Relaxed surfaces of BaSrAuGe3 (Fmmm)

Miller indices refer to the conventional cell with roughly a = 8.8 Å, b = 9.6 Å, c = 15.2 Å. A slab's termination, or an adsorbate's site, needn't be the most stable one. Unless it was free, the lattice is the bulk crystal's, which may come from another functional.

A (111) slab (4 Au, 4 Ba, 12 Ge and 4 Sr atoms), relaxed in r2SCAN:
24
Lattice="6.5142 0 0 -2.9402 8.2112 0 0 0 25.7177" pbc="T T F"
Ge 1.335 5.022 7.937
Ba -1.736 6.263 8.296
Au 3.042 1.022 8.417
Sr -0.27 2.196 8.568
Ge 1.715 7.367 8.619
Ge 3.019 3.471 8.755
Ge 4.378 3.834 10.867
Ge 2.822 7.906 10.902
Ba 1.196 5.032 11.379
Sr 2.594 0.883 11.481
Ge -2.025 6.205 11.747
Au -0.55 2.05 11.831
Au -0.718 6.694 13.887
Ge 0.758 2.539 13.971
Sr 2.653 7.861 14.237
Ba 4.05 3.712 14.338
Ge 2.425 0.838 14.816
Ge 0.868 4.91 14.851
Ge 2.228 5.273 16.963
Ge 3.532 1.377 17.099
Sr -0.997 6.548 17.15
Au 2.205 7.722 17.301
Ba 0.468 2.481 17.422
Ge 3.912 3.722 17.78

A (111) slab (4 Au, 4 Ba, 12 Ge and 4 Sr atoms), relaxed in r2SCAN:
24
Lattice="6.5142 0 0 -2.9402 8.2112 0 0 0 25.7486" pbc="T T F"
Ge -1.725 6.309 8.047
Ge -0.228 2.165 8.102
Ba 1.651 7.472 8.159
Sr 3.157 3.411 8.489
Ge 1.391 0.46 8.84
Au -0.122 4.528 8.924
Au 3.02 1.061 10.798
Ge 1.542 5.155 10.825
Sr -0.341 2.181 11.438
Ba -1.784 6.284 11.429
Ge 2.846 3.322 11.933
Ge 1.444 7.418 11.896
Ge 3.035 7.982 13.815
Ge 4.436 3.886 13.852
Sr 2.648 0.911 14.31
Ba 1.15 5.019 14.32
Ge -2.176 6.149 14.923
Au -0.714 2.031 14.951
Au -0.512 6.775 16.824
Ge 0.915 2.633 16.908
Sr 2.724 7.893 17.259
Ge 2.534 0.927 17.647
Ba 4.229 3.831 17.589
Ge 1.092 4.995 17.701

A (012) slab (8 Au, 8 Ba, 24 Ge and 8 Sr atoms), relaxed in r2SCAN:
48
Lattice="8.7528 0 0 -4.3764 12.2492 0 0 0 25.7535" pbc="T T F"
Ge 4.376 2.762 8.028
Ge -2.161 9.1 8.06
Ge 2.161 9.1 8.06
Ba 0 6.564 8.215
Ba 4.376 6.562 8.197
Au 0 3.043 8.333
Sr 2.208 0.279 8.557
Sr 6.545 0.279 8.557
Ge 2.331 3.873 8.754
Ge 6.421 3.873 8.754
Ge 0 10.002 8.852
Au 4.376 9.97 8.924
Ge 2.196 5.528 10.736
Ge 6.557 5.528 10.736
Au 0 11.582 10.856
Ge 4.376 11.593 10.885
Ba 0 2.747 11.442
Sr -2.215 8.848 11.409
Sr 2.215 8.848 11.409
Ba 4.376 2.784 11.453
Au 0 6.185 11.919
Ge -2.217 12.247 11.93
Ge 2.217 12.247 11.93
Ge 4.376 6.07 11.951
Ge 2.159 1.693 13.824
Ge 6.594 1.693 13.824
Au 4.376 7.754 13.834
Ge 0 7.869 13.802
Sr 2.162 5.091 14.345
Sr 6.591 5.091 14.345
Ba 0 11.155 14.3
Ba 4.376 11.192 14.312
Ge 0 2.346 14.868
Au 4.376 2.358 14.898
Ge -2.181 8.412 15.018
Ge 2.181 8.412 15.018
Au 0 3.969 16.83
Ge 4.376 3.938 16.901
Ge -2.045 10.067 17
Ge 2.045 10.067 17
Sr 2.208 1.412 17.196
Sr 6.545 1.412 17.196
Au 4.376 10.897 17.421
Ba 4.376 7.375 17.539
Ba 0 7.377 17.556
Ge 2.216 4.84 17.694
Ge 6.537 4.84 17.694
Ge 0 11.178 17.725

A (110) slab (8 Au, 8 Ba, 24 Ge and 8 Sr atoms), relaxed in r2SCAN:
48
Lattice="6.5142 0 0 0 15.0885 0 0 0 28.7498" pbc="T T F"
Ba 1.653 0 7.772
Ge 4.778 1.214 8.055
Ge 4.778 13.875 8.055
Ge 0.063 2.393 9.262
Ge 0.063 12.696 9.262
Sr 3.268 3.594 9.611
Sr 3.268 11.494 9.611
Au 0.115 4.749 9.966
Au 0.115 10.339 9.966
Ge 1.832 6.311 10.859
Ge 1.832 8.778 10.859
Ba 4.939 7.544 11.03
Ba 4.725 0 11.249
Ge 1.33 1.264 11.228
Ge 1.33 13.824 11.228
Au 2.997 2.521 12.726
Au 2.997 12.567 12.726
Sr 6.157 3.713 12.849
Ge 2.842 5.041 12.812
Ge 2.842 10.048 12.812
Sr 6.157 11.375 12.849
Ge 4.537 6.282 14.193
Ge 4.537 8.806 14.193
Ba 1.233 7.544 14.265
Ba 1.073 0 14.485
Ge 4.284 1.262 14.557
Ge 4.284 13.826 14.557
Ge 5.979 2.504 15.938
Sr 2.664 3.831 15.901
Sr 2.664 11.258 15.901
Ge 5.979 12.585 15.938
Au 5.824 5.023 16.024
Au 5.824 10.066 16.024
Ge 0.976 6.28 17.521
Ba 4.095 7.544 17.501
Ge 0.976 8.809 17.521
Ba 3.882 0 17.72
Ge 0.475 1.234 17.891
Ge 0.475 13.855 17.891
Au 2.191 2.795 18.784
Au 2.191 12.294 18.784
Sr 5.553 3.95 19.139
Sr 5.553 11.139 19.139
Ge 2.244 5.151 19.488
Ge 2.244 9.937 19.488
Ge 4.043 6.33 20.695
Ge 4.043 8.758 20.695
Ba 0.653 7.544 20.978

A (011) slab (6 Au, 6 Ba, 18 Ge and 6 Sr atoms), relaxed in r2SCAN:
36
Lattice="8.7528 0 0 0 8.9553 0 0 0 27.9605" pbc="T T F"
Ba 0 4.745 7.882
Ge 0 1.267 8.812
Au 4.376 1.818 8.895
Ge 2.038 2.594 9.086
Ge 6.715 2.594 9.086
Sr 2.179 8.222 10.116
Sr 6.574 8.222 10.116
Ge 2.2 4.89 10.298
Ge 6.553 4.89 10.298
Au 4.376 5.861 11.266
Ge 0 5.701 11.385
Ba 0 2.505 11.977
Ba 4.376 2.494 11.96
Au 0 7.989 12.505
Ge 4.376 8.065 12.528
Ge 2.208 0.007 13.436
Ge 6.545 0.007 13.436
Sr 2.185 5.634 13.98
Sr 6.568 5.634 13.98
Ge 2.208 2.305 14.525
Ge 6.545 2.305 14.525
Ge 4.376 3.203 15.432
Au 0 3.278 15.456
Ba 0 8.763 15.984
Ba 4.376 8.773 16
Ge 0 5.567 16.576
Au 4.376 5.407 16.694
Ge 2.2 6.377 17.663
Ge 6.553 6.377 17.663
Sr 2.179 3.045 17.845
Sr 6.574 3.045 17.845
Ge 2.038 8.674 18.874
Ge 6.715 8.674 18.874
Au 4.376 0.494 19.066
Ge 0 1.045 19.148
Ba 0 6.522 20.078
